Relaxed structures: AuGa2 with Cu on 3 of 7 Au sites

The cell and atoms relaxed within their starting symmetry. The learned potential PET-MAD chose the sites of any additives.

The crystal (Au4Cu3Ga14), relaxed in r2SCAN:
{"group": "P-1", "cell": {"a": 7.262, "b": 7.292, "c": 7.293, "alpha": 99.43, "beta": 99.83, "gamma": 99.24}, "sites": [["Au", "2i", 0.2124, 0.8552, 0.9251], ["Au", "2i", 0.3573, 0.4328, 0.218], ["Cu", "1f", 0.5, 0, 0.5], ["Cu", "2i", 0.067, 0.279, 0.6349], ["Ga", "2i", 0.0332, 0.4044, 0.3351], ["Ga", "2i", 0.107, 0.1848, 0.9492], ["Ga", "2i", 0.1787, 0.9691, 0.5953], ["Ga", "2i", 0.2476, 0.7611, 0.2658], ["Ga", "2i", 0.3078, 0.5205, 0.8779], ["Ga", "2i", 0.3826, 0.3043, 0.5386], ["Ga", "2i", 0.4639, 0.1017, 0.1917]]}
